Relaxed structures: amorphous Zn72Mg17Al11 oxide

A learned potential made each cell by melting and quenching, and DFT then relaxed it at 0 K.

A cell of the glass, with its volume free (Al6Mg8O52Zn35), relaxed in r2SCAN+rVV10:
101
Lattice="10.5648 0 0 0 10.5648 0 0 0 10.5648" pbc="T T T"
O 6.998 1.617 0.065
Zn 5.692 3.033 0.197
O 10.162 5.769 0.234
Zn 2.064 1.805 0.327
O 1.999 7.14 0.46
O 5.87 9.857 0.523
Zn 4.309 0.253 0.644
O 3.926 2.117 0.787
O 10.477 9.43 0.802
O 7.512 6.818 0.862
Zn 10.1 0.876 0.952
Zn 3.718 4.619 0.984
Zn 1.809 8.921 1.045
O 9.29 3.03 1.141
Zn 5.813 8.038 1.074
Zn 8.59 4.95 1.163
O 1.878 4.465 1.328
Al 1.002 6.009 1.308
Zn 6.932 0.427 1.687
O 1.147 1.473 2.016
O 5.32 4.012 2.04
O 8.686 0.522 2.443
Zn 9.486 9.241 2.36
Zn 4.304 2.425 2.726
Mg 1.374 3.305 2.816
Zn 7.611 7.155 2.823
O 5.192 0.626 2.859
Zn 8.837 2.492 2.949
O 0.582 6.372 2.95
O 5.832 8.097 3.023
O 2.501 8.994 2.953
O 8.198 5.314 3.077
Zn 1.653 0.104 3.216
Zn 6.467 4.507 3.518
Zn 4.406 9.473 3.544
O 9.002 8.152 3.733
O 10.323 3.413 3.915
O 2.997 3.137 3.956
Zn 9.877 5.456 4.063
Zn 1.618 7.443 4.12
O 7.425 2.894 4.257
Zn 6.274 1.338 4.363
O 5.46 5.494 4.843
Zn 5.557 7.475 4.883
O 1.376 0.589 5.019
Mg 3.786 4.561 5.167
Zn 8.17 8.93 5.217
Zn 0.227 2.144 5.259
O 2.452 5.958 5.361
O 4.291 8.895 5.439
O 7.059 10.504 5.419
Zn 2.933 1.809 5.475
O 4.813 1.525 5.625
Zn 8.543 3.683 5.765
O 1.012 8.125 5.857
O 9.866 5.352 6.044
O 7.187 7.469 6.085
Zn 3.014 7.631 6.342
Zn 0.547 9.912 6.322
O 9.281 1.952 6.466
Zn 1.235 4.851 6.5
O 1.446 2.888 6.614
Al 8.098 0.661 6.671
Zn 6.238 5.801 6.676
Mg 5.131 10.402 6.669
O 9.153 9.793 6.848
Zn 10.199 7.096 6.884
O 4.118 3.751 7.038
Zn 5.713 2.626 7.093
O 7.14 4.12 7.101
O 4.604 6.635 7.481
O 6.842 1.18 7.79
Zn 7.417 8.218 7.877
O 3.684 0.74 7.953
Zn 2.911 2.527 8.02
O 0.92 0.079 8.102
Mg 0.06 2.003 8.162
O 5.677 9.224 8.16
O 2.895 8.51 8.343
Zn 3.683 5.123 8.378
O 1.74 5.475 8.35
Al 8.076 4.623 8.518
O 10.363 7.8 8.638
O 7.728 6.321 8.665
Al 4.591 7.973 8.65
Al 2.522 10.235 8.672
O 9.477 3.61 8.789
Mg 9.859 9.773 8.976
Mg 1.559 7.24 9.15
O 1.533 2.73 9.367
Mg 6.754 10.501 9.403
O 8.114 9.081 9.457
Zn 0.577 4.429 9.617
O 9.497 1.132 9.657
O 4.699 4.531 9.903
Mg 8.927 7.338 10.024
O 7.416 4.113 10.107
Zn 6.22 5.863 10.111
Al 8.502 2.548 10.171
O 4.857 7.265 10.201
O 2.577 10.346 10.459

A cell of the glass, with its volume free (Al4Mg9O50Zn35), relaxed in r2SCAN+rVV10:
98
Lattice="10.5789 0 0 0 10.5789 0 0 0 10.5789" pbc="T T T"
Mg 1.339 2.719 0.017
O 0.624 6.161 0.039
Zn 9.334 1.576 0.328
Zn 4.667 1.515 0.498
Zn 1.191 10.49 0.509
Zn 7.203 10.08 0.605
O 7.808 5.599 0.679
Mg 9.809 5.063 0.873
O 2.881 0.748 0.988
O 5.161 3.332 0.959
Zn 3.925 9.55 1.103
Zn 0.933 7.734 1.186
Zn 7.018 3.869 1.402
O 5.572 0.068 1.507
Zn 3.63 6.668 1.535
O 10.306 0.485 1.77
O 8.258 2.424 1.761
Zn 7.194 7.153 1.879
O 2.653 8.371 1.931
O 1.364 2.815 2.018
O 7.779 9.068 2.118
O 5.299 7.404 2.221
Zn 10.101 2.634 2.642
O 3.311 5.132 2.68
Zn 9.605 9.518 2.678
Zn 2.377 1.336 2.821
Zn 4.536 3.587 2.846
O 10.244 4.82 2.757
Zn 1.534 4.507 2.98
O 0.164 7.938 3.004
Mg 6.38 10.117 3.202
O 6.432 3.734 3.31
Zn 7.589 2.216 3.597
O 7.945 6.587 3.594
Zn 9.87 6.369 3.818
Mg 1.828 8.694 3.846
Al 4.911 7.478 3.939
O 3.806 2.143 3.976
O 1.595 0.134 4.136
Zn 6.883 5.176 4.425
O 9.423 2.199 4.454
O 5.887 8.806 4.51
O 3.262 7.602 4.604
O 6.763 0.859 4.657
Zn 3.426 5.592 4.723
Zn 7.743 8.116 4.724
O 9.102 9.526 4.799
Zn 10.468 0.587 4.917
O 5.249 6.017 4.855
O 1.897 4.561 5.099
Zn 5.064 1.382 5.447
Zn 2.9 2.975 5.519
O 9.913 6.48 5.851
Zn 2.409 10.572 5.988
Zn 8.039 0.198 6.069
O 7.748 4.661 6.089
O 1.453 8.889 6.058
Zn 8.948 2.988 6.151
Zn 10.184 8.535 6.214
Mg 5.581 8.792 6.429
O 4.28 10.395 6.433
Mg 0.739 5.228 6.523
O 4.728 3.028 6.561
O 7.331 7.508 6.576
O 9.839 0.643 6.827
Al 8.415 6.147 6.77
Zn 2.719 7.631 6.752
O 2.272 1.745 6.906
O 10.443 3.682 7.263
Zn 6.308 3.87 7.272
O 6.767 10.13 7.448
O 4.434 7.679 7.557
Zn 0.534 1.904 7.71
O 7.817 2.641 7.813
O 1.514 6.443 7.853
O 9.538 8.533 8.053
Zn 3.652 2.511 8.156
Zn 7.636 8.599 8.273
Zn 4.406 10.349 8.35
O 8.677 5.789 8.525
Mg 6.934 1.147 8.609
Mg 9.164 3.814 8.709
Zn 10.007 10.207 8.922
O 6.091 4.794 8.991
O 5.026 1.454 9.136
Mg 0.164 7.372 9.066
Al 4.739 7.591 9.268
O 0.561 1.153 9.537
O 2.762 3.655 9.515
Zn 2.115 5.522 9.452
Al 7.253 5.939 9.592
O 6.54 7.556 9.57
O 8.219 0.298 9.838
O 4.246 9.176 9.812
Zn 4.548 4.414 10.089
O 3.863 6.321 10.18
O 0.482 8.927 10.26
O 10.005 3.441 10.396

A cell of the glass, with its volume free (Al6Mg8O52Zn35), relaxed in r2SCAN+rVV10:
101
Lattice="10.7093 0 0 0 10.7093 0 0 0 10.7093" pbc="T T T"
O 10.699 0.078 0.091
Zn 8.048 5.626 0.122
O 3.64 7.257 0.25
O 3.347 0.027 0.287
Zn 10.21 1.999 0.252
O 4.099 4.27 0.28
Mg 5.214 5.933 0.298
O 10.534 7.811 0.65
Zn 1.564 10.067 0.696
O 7.964 10.108 0.665
O 5.695 1.393 0.994
Mg 2.397 3.775 0.976
Zn 3.997 9.04 1.076
Mg 5.6 3.305 1.168
Zn 9.657 9.462 1.325
O 1.281 5.315 1.51
O 9.162 5.186 1.687
Zn 2.279 6.934 1.729
O 5.772 8.894 1.749
Zn 3.84 1.034 1.9
O 10.167 2.426 2.106
O 6.127 5.996 2.088
O 2.248 8.873 2.108
Zn 6.598 0.075 2.165
Zn 9.97 6.913 2.275
O 3.032 2.676 2.369
Zn 0.016 4.168 2.519
Al 6.551 7.596 2.653
O 8.266 7.791 2.791
Zn 7.652 4.745 2.873
O 6.024 3.611 3.086
O 10.246 9.931 3.114
Zn 10.371 1.116 3.419
O 3.351 6.292 3.372
O 4.757 0.357 3.47
Zn 4.926 5.193 3.586
Mg 1.173 9.154 3.816
O 7.616 0.182 3.852
O 0.304 7.155 3.943
Zn 2.175 2.555 4.042
Zn 8.642 9.264 3.974
Zn 5.376 2.099 4.06
Zn 4.04 7.972 4.141
O 1.52 0.714 4.337
O 0.972 4.108 4.318
O 5.879 7.605 4.279
Mg 1.745 5.92 4.425
O 8.409 4.962 4.677
Zn 3.547 0.101 4.986
O 2.765 8.998 4.987
O 9.521 1.977 5.115
Zn 9.553 6.57 5.108
Al 7.972 1.117 5.266
O 3.762 2.233 5.309
Zn 9.981 3.824 5.253
O 6.64 2.219 5.681
O 5.086 4.947 5.671
O 8.69 8.267 5.717
Zn 6.906 7.568 5.877
Mg 6.991 4.246 5.998
Zn 0.809 0.664 6.072
O 2.368 6.458 6.234
Zn 3.655 3.804 6.285
O 0.351 9.471 6.366
O 8.472 0.205 6.724
O 10.278 5.334 6.687
Zn 4.266 6.436 6.661
Zn 1.945 8.421 6.673
O 4.338 10.651 6.813
Zn 5.261 1.568 6.925
Al 9.383 9.403 6.906
O 7.456 6.027 7.132
O 5.455 7.965 7.103
Zn 1.334 5.428 7.523
O 0.42 1.663 7.553
Mg 9.235 1.87 7.618
O 8.233 3.577 7.573
Al 8.884 5.2 7.792
O 2.628 3.91 7.865
Al 4.618 9.326 7.885
O 3.076 8.511 8.302
Zn 6.297 6.765 8.484
O 9.263 8.965 8.594
O 5.332 2.357 8.703
Zn 1.383 2.679 8.694
O 4.37 5.976 8.679
Zn 4.245 3.981 9.107
O 1.378 6.451 9.22
Zn 7.244 2.901 9.315
Al 3.048 7.063 9.319
O 5.563 9.8 9.276
O 9.432 5.716 9.379
O 8.796 1.741 9.537
Zn 10.271 7.637 9.484
Zn 8.964 10.536 9.726
Zn 5.012 0.791 9.998
O 6.764 7.034 10.273
O 0.918 3.36 10.364
Mg 0.308 5.278 10.515
O 6.738 4.245 10.556
Zn 6.705 8.918 10.587

A cell of the glass, with its volume free (Al6Mg8O52Zn35), relaxed in r2SCAN+rVV10:
101
Lattice="10.5919 0 0 0 10.5919 0 0 0 10.5919" pbc="T T T"
Zn 4.711 1.314 0.177
O 6.148 2.669 0.179
O 0.419 0.637 0.286
O 3.842 4.852 0.366
O 8.028 0.035 0.541
Zn 10.117 4.58 0.474
O 8.909 3.039 0.631
Al 3.512 6.547 0.598
Mg 6.63 6.886 0.727
O 1.152 3.599 0.938
Zn 1.489 9.743 0.94
O 0.029 8.333 1.038
Zn 10.495 2.082 1.418
O 4.756 7.581 1.356
Zn 7.279 3.756 1.452
O 2.038 6.49 1.518
Zn 8.88 9.234 1.562
O 4.961 0.499 1.891
Zn 6.926 0.742 1.871
O 9.806 5.855 1.85
O 7.606 7.873 2.138
Zn 2.225 4.566 2.231
Al 0.502 6.981 2.162
O 6.653 5.367 2.301
O 2.085 10.165 2.691
Zn 4.736 2.174 2.863
O 6.898 2.327 3.047
Mg 8.306 6.141 3.034
O 3.842 3.817 3.114
Mg 5.765 7.493 3.191
Mg 3.974 10.042 3.347
O 0.201 2.196 3.373
O 9.202 10.072 3.35
Zn 1.88 1.314 3.749
Zn 5.48 4.79 3.664
Zn 0.547 9.47 3.698
O 0.386 7.62 3.781
O 1.364 5.066 4.01
O 5.782 9.301 4.042
O 4.483 6.336 4.246
Zn 7.813 8.973 4.158
O 3.714 1.242 4.279
O 8.642 4.389 4.347
Zn 9.681 0.962 4.486
Zn 10.574 3.823 4.482
Al 7.555 2.988 4.555
Zn 3.136 4.791 4.748
O 7.525 7.013 4.667
O 0.791 0.201 5.194
O 3.216 9.245 5.24
O 6.063 3.624 5.301
Mg 1.076 6.623 5.261
O 8.387 1.831 5.615
Zn 4.525 2.219 5.723
Zn 8.673 5.781 5.744
Zn 3.914 7.454 5.677
Zn 5.082 9.806 5.793
O 8.262 9.28 6.201
Al 2.005 10.083 6.24
O 3.242 3.53 6.322
O 2.64 6.192 6.428
O 0.051 3.615 6.455
Zn 7.04 7.751 6.464
O 5.605 0.865 6.629
O 10.209 6.597 6.559
Zn 7.48 0.386 6.733
O 5.231 8.145 6.95
Zn 6.392 4.354 7.035
Zn 1.613 2.509 7.102
Zn 9.854 8.507 7.136
O 2.743 0.766 7.191
O 1.227 8.85 7.238
Mg 9.341 2.391 7.382
O 7.488 6.042 7.387
Al 3.223 4.902 7.475
Zn 0.289 5.169 7.717
O 4.877 5.001 8.121
Zn 4.37 0.745 8.198
O 7.94 3.605 8.19
O 0.325 1.561 8.286
O 8.201 0.861 8.467
O 1.897 4.488 8.521
Zn 5.305 6.994 8.546
Zn 2.297 8.377 8.683
Al 8.08 5.242 8.873
O 9.312 8.924 8.984
Zn 9.853 0.203 9.386
Zn 1.845 0.919 9.393
O 9.737 5.676 9.379
O 3.513 7.209 9.513
Zn 7.299 9.739 9.482
O 5.424 10.527 9.533
O 3.43 2.119 9.579
O 6.432 8.018 9.723
Zn 7.768 2.171 9.814
Mg 5.354 4.252 9.966
O 2.689 9.755 10.002
Zn 9.871 7.488 10.061
Mg 2.476 3.706 10.167
O 6.969 5.332 10.183
Zn 4.647 8.981 10.441

A cell of the glass, with its volume free (Al4Mg9O50Zn35), relaxed in r2SCAN+rVV10:
98
Lattice="10.5148 0 0 0 10.5148 0 0 0 10.5148" pbc="T T T"
Zn 5.142 2.439 0.139
Zn 5.072 5.426 0.151
Zn 8.679 1.567 0.292
Zn 4.902 8.252 0.386
Zn 2.069 7.582 0.611
O 7.069 2.57 0.848
Zn 7.909 9.207 0.793
Mg 3.104 0.355 0.996
O 4.126 3.96 1.025
Mg 8.149 4.335 1.027
O 9.889 2.928 1.132
O 1.296 5.323 1.224
O 6.569 5.53 1.355
Zn 10.109 6.409 1.426
O 3.44 9.012 1.361
Mg 0.07 9.39 1.386
O 8.951 0.111 1.676
O 6.305 8.641 1.693
O 1.352 0.369 1.917
Al 2.846 4.766 1.941
O 4.552 1.14 2.041
O 9.137 7.978 2.077
Zn 7.408 7.014 2.266
Zn 10.349 1.43 2.546
Zn 6.451 2.018 2.56
Mg 0.211 3.962 2.601
O 9.188 5.144 2.646
O 1.316 8.069 2.597
Zn 5.268 9.978 2.772
O 2.135 3.472 2.923
Mg 5.572 5.116 3.017
Zn 3.288 7.753 2.95
O 3.695 5.855 3.129
Zn 3.731 2.387 3.243
O 5.518 3.314 3.649
Zn 1.708 9.984 3.578
Zn 8.358 10.124 3.689
O 6.713 0.541 3.752
Zn 10.284 8.019 3.769
O 10.279 2.66 4.076
O 6.864 6.265 4.06
O 4.457 8.798 4.077
O 10.173 9.969 4.207
Zn 8.75 5.468 4.44
Zn 6.083 7.932 4.748
Zn 1.571 3.181 4.876
O 3.306 2.173 5.193
O 9.918 6.902 5.206
O 7.542 9.09 5.333
O 2.068 9.748 5.386
Mg 8.813 2.533 5.485
Zn 5.299 2.754 5.481
Zn 6.362 0.111 5.739
Mg 3.623 5.763 5.678
O 1.839 4.838 5.805
O 8.255 4.365 5.893
Zn 3.728 8.663 6.002
Mg 0.266 10.282 6.121
Zn 6.605 5.66 6.18
O 5.11 7.072 6.176
O 6.932 1.937 6.264
O 5.019 4.449 6.347
Zn 2.982 0.704 6.356
Zn 0.9 6.614 6.37
Zn 8.703 7.952 6.364
O 9.914 1.435 6.626
O 4.7 10.323 6.703
O 2.651 7.218 6.929
O 7.907 6.562 7.482
O 9.977 8.985 7.481
Zn 8.948 4.817 7.695
Zn 1.597 4.511 7.754
O 1.724 0.549 7.878
Al 7.111 2.123 8.038
O 0.129 5.783 7.995
Al 4.851 4.239 8.079
Al 10.096 1.921 8.278
Zn 3.844 7.09 8.44
O 8.617 2.971 8.464
O 3.221 3.855 8.458
Zn 8.512 9.881 8.511
Zn 5.075 10.446 8.641
O 6.994 0.495 8.683
Zn 6.653 7.375 8.687
O 5.777 2.954 8.761
O 5.418 5.743 8.779
Zn 2.595 2.058 8.881
O 0.807 3.018 8.903
Zn 0.805 9.737 8.882
O 5.132 8.539 9.014
Mg 9.702 7.142 9.156
O 9.809 0.617 9.455
O 8.134 8.317 9.653
O 3.913 1.028 9.851
O 0.556 8.384 10.221
Zn 0.227 4.198 10.302
O 9.302 5.542 10.351
O 3.584 6.713 10.422

A cell of the glass, with its volume free (Al6Mg8O52Zn35), relaxed in r2SCAN+rVV10:
101
Lattice="10.5521 0 0 0 10.5521 0 0 0 10.5521" pbc="T T T"
O 6.246 9.564 0.115
Mg 8.585 6.191 0.327
O 3.924 7.423 0.323
Al 2.106 0.667 0.395
O 9.141 2.591 0.732
O 6.617 6.063 0.713
Al 9.387 0.861 0.777
Zn 5.786 7.789 0.777
Al 2.237 3.995 1.075
O 0.491 0.453 1.204
Zn 4.886 5.036 1.239
O 3.221 10.087 1.177
O 2.433 2.254 1.447
O 5.542 1.542 1.521
O 0.775 7.762 1.478
Zn 2.683 7.151 1.782
Zn 6.578 10.365 1.926
O 3.093 5.253 1.954
O 8.602 10.384 1.98
O 0.75 4.206 2.227
O 8.914 5.457 2.281
Zn 0.139 9.449 2.306
Zn 9.435 3.505 2.367
Zn 0.286 6.146 2.46
O 5.915 8.542 2.627
Zn 3.868 1.52 2.654
Zn 6.996 5.799 2.692
Zn 4.13 9.332 2.678
O 5.855 4.238 2.801
Zn 6.564 2.449 2.985
Zn 1.582 2.977 3.464
O 3.144 7.874 3.556
O 8.472 2.428 3.66
Zn 8.366 0.404 3.853
O 6.379 0.665 3.868
O 3.492 0.112 4.006
O 3.376 2.811 4.187
O 0.336 9.612 4.172
O 10.537 6.604 4.313
Zn 4.709 4.105 4.382
Zn 6.708 8.273 4.377
Mg 9.017 5.463 4.486
O 7.313 6.397 4.545
Mg 2.197 9.314 4.696
O 0.831 2.203 5.018
O 8.177 9.371 4.97
Al 3.835 7.379 5.102
Zn 9.753 8.276 5.107
Zn 5.109 0.068 5.191
O 4.478 5.785 5.361
Zn 0.253 0.49 5.558
Zn 8.056 2.736 5.563
O 5.118 8.544 5.591
Mg 2.754 1.641 5.735
O 6.223 3.555 5.709
O 9.286 4.232 5.955
Zn 0.932 6.359 5.96
Zn 6.405 5.517 6.054
O 2.39 7.682 6.066
O 2.029 10.316 6.361
O 4.526 1.16 6.674
Zn 0.48 3.3 6.668
O 7.31 1.413 6.822
Mg 8.067 10.15 6.769
O 10.12 7.507 6.915
Zn 3.421 5.288 6.982
Al 5.65 2.491 7.102
O 1.505 4.976 7.141
O 9.968 10.305 7.092
Mg 1.09 8.837 7.416
Zn 5.451 8.243 7.546
O 1.792 2.103 7.635
O 4.336 3.711 7.581
Zn 8.726 4.519 7.817
O 7.169 5.688 7.84
O 7.262 8.757 7.862
Zn 3.089 0.304 7.953
Zn 8.57 7.253 8.058
O 4.438 6.514 8.236
O 9.692 2.753 8.254
Zn 0.24 0.97 8.379
O 4.012 9.147 8.585
Zn 7.987 1.835 8.7
O 6.34 2.806 8.837
Mg 2.939 3.116 8.877
Mg 5.51 4.841 8.86
Zn 0.892 5.711 8.903
O 1.662 7.478 8.992
Al 3.415 7.586 9.215
O 9.59 5.294 9.442
O 1.331 10.231 9.454
O 8.879 0.443 9.695
O 3.476 1.292 9.715
Zn 7.859 9.356 9.675
Zn 10.237 3.484 10.012
O 1.538 4.108 10.006
O 9.109 7.903 9.995
Zn 0.424 8.557 10.186
Zn 4.489 10.132 10.234
O 4.248 4.042 10.288
Zn 5.181 2.321 10.38
